Relaxed structures: Fm-3m PbS(100) on R-3 CrCl3(0001)

5 cells of PbS(100) on 3 of CrCl3(0001), with [001] along [2-1-10]; the film is strained by +4.0% and +0.1% in the plane and −0.4% along its normal. The learned potential PET-MAD placed the film on the substrate, for up to three pairs of terminations. DFT then relaxed up to 6 Å on each side of the interface, with the rest of the substrate held and the rest of the film rigid, and the same atoms of each slab alone.

The interface (72 Cl, 24 Cr, 40 Pb and 40 S atoms), relaxed in r2SCAN+rVV10:
176
Lattice="5.9515 0 0 -2.9758 15.4625 0 0 0 57.6" pbc="T T F"
Cl 1.925 0.096 6.845
Cl 4.906 1.619 6.845
Cl 2.096 3.439 6.845
Cl 4.901 5.25 6.845
Cl 1.93 6.773 6.845
Cl -0.88 8.593 6.845
Cl 1.925 10.404 6.845
Cl -1.045 11.928 6.845
Cl 2.096 13.748 6.845
Cr 0 0 8.178
Cr 2.976 1.718 8.174
Cr 2.976 5.154 8.178
Cr 0 6.872 8.174
Cr 0 10.308 8.178
Cr 2.976 12.026 8.174
Cl 4.021 0.099 9.507
Cl 1.051 1.622 9.507
Cl 3.855 3.433 9.507
Cl 1.045 5.253 9.507
Cl 4.027 6.777 9.507
Cl 0.88 8.587 9.507
Cl -1.93 10.407 9.507
Cl 1.051 11.931 9.507
Cl -2.096 13.741 9.507
Cl 5.072 1.721 12.579
Cl 1.925 3.532 12.579
Cl 4.906 5.055 12.579
Cl 2.096 6.875 12.579
Cl -1.051 8.686 12.579
Cl 1.93 10.21 12.579
Cl -0.88 12.03 12.579
Cl 1.925 13.84 12.579
Cl -1.045 15.364 12.579
Cr 0 0 13.908
Cr 0 3.436 13.913
Cr 2.976 5.154 13.908
Cr 2.976 8.59 13.913
Cr 0 10.308 13.908
Cr 0 13.744 13.913
Cl 0.88 1.715 15.242
Cl 4.021 3.535 15.242
Cl 1.051 5.059 15.242
Cl 3.855 6.869 15.242
Cl 1.045 8.689 15.242
Cl -1.925 10.213 15.242
Cl 0.88 12.023 15.242
Cl -1.93 13.843 15.242
Cl 1.051 15.367 15.242
Cl 2.096 0.003 18.313
Cl 4.901 1.814 18.313
Cl 1.93 3.337 18.313
Cl -0.88 5.157 18.313
Cl 1.925 6.968 18.313
Cl -1.045 8.492 18.313
Cl 2.096 10.311 18.313
Cl -1.051 12.122 18.313
Cl 1.93 13.646 18.313
Cr 2.976 1.718 19.647
Cr 0 3.436 19.642
Cr 0 6.872 19.647
Cr 2.976 8.59 19.642
Cr 2.976 12.026 19.647
Cr 0 13.745 19.642
Cl 1.045 1.817 20.976
Cl 4.027 3.34 20.976
Cl 0.88 5.151 20.976
Cl 4.021 6.971 20.976
Cl 1.051 8.495 20.976
Cl 3.855 10.305 20.976
Cl 1.045 12.125 20.976
Cl -1.925 13.649 20.976
Cl 0.88 15.459 20.976
Cl 1.931 6.773 24.049
Cl 1.931 10.4 24.049
Cl 2.095 13.748 24.044
Cl 1.917 0.101 24.052
Cl 4.904 1.617 24.053
Cl 2.092 3.443 24.058
Cl 4.901 5.255 24.051
Cl -0.883 8.596 24.057
Cl -1.041 11.933 24.05
Cr 2.973 1.718 25.388
Cr 2.976 5.158 25.387
Cr 0.001 6.874 25.383
Cr 0.004 10.315 25.387
Cr 2.976 12.028 25.373
Cr 2.97 15.459 25.385
Cl 4.024 0.103 26.742
Cl 1.044 1.611 26.725
Cl 3.853 3.435 26.734
Cl 1.05 5.255 26.735
Cl 4.034 6.771 26.738
Cl 0.88 8.596 26.733
Cl -1.93 10.411 26.718
Cl 1.055 11.938 26.734
Cl -2.09 13.741 26.712
S 2.561 1.383 30.133
Pb 5.414 1.681 30.066
S -0.532 4.481 30.108
Pb 2.506 4.774 30.069
S 2.464 7.571 30.115
Pb -0.452 7.85 30.071
S -0.421 10.646 30.135
Pb 2.429 10.945 30.075
S 2.398 13.749 30.118
Pb -0.441 14.044 30.071
Pb 2.483 1.542 32.895
S 5.479 1.484 32.86
Pb -0.501 4.632 32.88
S 2.466 4.582 32.862
S -0.493 7.666 32.865
Pb 2.488 7.731 32.884
Pb -0.496 10.814 32.899
S 2.499 10.761 32.871
S -0.513 13.849 32.862
Pb 2.481 13.91 32.882
S 2.481 1.509 35.958
Pb 5.457 1.509 35.958
S -0.495 4.601 35.958
Pb 2.481 4.601 35.958
Pb -0.495 7.694 35.958
S 2.481 7.694 35.958
S -0.495 10.786 35.958
Pb 2.481 10.786 35.958
Pb -0.495 13.879 35.958
S 2.481 13.879 35.958
Pb 2.481 1.509 38.918
S 5.457 1.509 38.918
Pb -0.495 4.601 38.918
S 2.481 4.601 38.918
S -0.495 7.694 38.918
Pb 2.481 7.694 38.918
Pb -0.495 10.786 38.918
S 2.481 10.786 38.918
S -0.495 13.879 38.918
Pb 2.481 13.879 38.918
S 2.481 1.509 41.877
Pb 5.457 1.509 41.877
S -0.495 4.601 41.877
Pb 2.481 4.601 41.877
Pb -0.495 7.694 41.877
S 2.481 7.694 41.877
S -0.495 10.786 41.877
Pb 2.481 10.786 41.877
Pb -0.495 13.879 41.877
S 2.481 13.879 41.877
Pb 2.481 1.509 44.836
S 5.457 1.509 44.836
Pb -0.495 4.601 44.836
S 2.481 4.601 44.836
S -0.495 7.694 44.836
Pb 2.481 7.694 44.836
Pb -0.495 10.786 44.836
S 2.481 10.786 44.836
S -0.495 13.879 44.836
Pb 2.481 13.879 44.836
Pb 5.46 1.5 47.926
Pb 2.484 4.593 47.926
Pb -0.492 7.685 47.926
Pb 2.484 10.778 47.926
Pb -0.492 13.87 47.926
S 2.49 1.455 47.967
S -0.486 4.547 47.967
S 2.49 7.64 47.967
S -0.486 10.732 47.967
S 2.49 13.825 47.967
S 5.467 1.344 50.69
Pb 2.48 1.642 50.727
S 2.492 4.436 50.69
Pb -0.496 4.734 50.727
S -0.484 7.529 50.69
Pb 2.48 7.827 50.727
S 2.492 10.621 50.69
Pb -0.496 10.919 50.727
S -0.484 13.714 50.69
Pb 2.48 14.012 50.727

The strained slab of Fm-3m PbS(100) alone (40 Pb and 40 S atoms), relaxed in r2SCAN+rVV10:
80
Lattice="5.9515 0 0 -2.9758 15.4625 0 0 0 34.56" pbc="T T F"
Pb 5.484 1.652 6.95
Pb -0.526 7.834 6.95
Pb 2.525 10.93 6.949
S 2.449 1.352 6.992
S -0.451 4.444 6.989
Pb 2.47 4.745 6.951
S 2.489 7.537 6.984
S -0.554 10.626 6.985
S 2.553 13.723 6.986
Pb -0.525 14.023 6.95
S 5.457 1.46 9.71
S 2.494 4.556 9.711
S -0.493 7.647 9.712
Pb 2.478 7.711 9.748
S 2.47 10.741 9.71
Pb -0.498 10.806 9.745
S -0.475 13.83 9.712
Pb 2.487 13.897 9.749
Pb 2.481 1.527 9.754
Pb -0.492 4.618 9.751
S 2.479 1.532 12.842
Pb 5.455 1.532 12.842
S -0.497 4.625 12.842
Pb 2.479 4.625 12.842
Pb -0.497 7.717 12.842
S 2.479 7.717 12.842
S -0.497 10.809 12.842
Pb 2.479 10.809 12.842
Pb -0.497 13.902 12.842
S 2.479 13.902 12.842
Pb 2.479 1.532 15.801
S 5.455 1.532 15.801
Pb -0.497 4.625 15.801
S 2.479 4.625 15.801
S -0.497 7.717 15.801
Pb 2.479 7.717 15.801
Pb -0.497 10.809 15.801
S 2.479 10.809 15.801
S -0.497 13.902 15.801
Pb 2.479 13.902 15.801
S 2.479 1.532 18.76
Pb 5.455 1.532 18.76
S -0.497 4.625 18.76
Pb 2.479 4.625 18.76
Pb -0.497 7.717 18.76
S 2.479 7.717 18.76
S -0.497 10.809 18.76
Pb 2.479 10.809 18.76
Pb -0.497 13.902 18.76
S 2.479 13.902 18.76
Pb 2.479 1.532 21.72
S 5.455 1.532 21.72
Pb -0.497 4.625 21.72
S 2.479 4.625 21.72
S -0.497 7.717 21.72
Pb 2.479 7.717 21.72
Pb -0.497 10.809 21.72
S 2.479 10.809 21.72
S -0.497 13.902 21.72
Pb 2.479 13.902 21.72
Pb 5.458 1.524 24.809
Pb 2.482 4.616 24.809
Pb -0.494 7.709 24.809
Pb 2.482 10.801 24.809
Pb -0.494 13.894 24.809
S 2.488 1.478 24.851
S -0.488 4.571 24.851
S 2.488 7.663 24.851
S -0.488 10.756 24.851
S 2.488 13.848 24.851
S 5.465 1.367 27.574
Pb 2.478 1.665 27.611
S 2.49 4.46 27.574
Pb -0.497 4.758 27.611
S -0.486 7.552 27.574
Pb 2.478 7.85 27.611
S 2.49 10.645 27.574
Pb -0.498 10.943 27.611
S -0.486 13.737 27.574
Pb 2.478 14.035 27.611
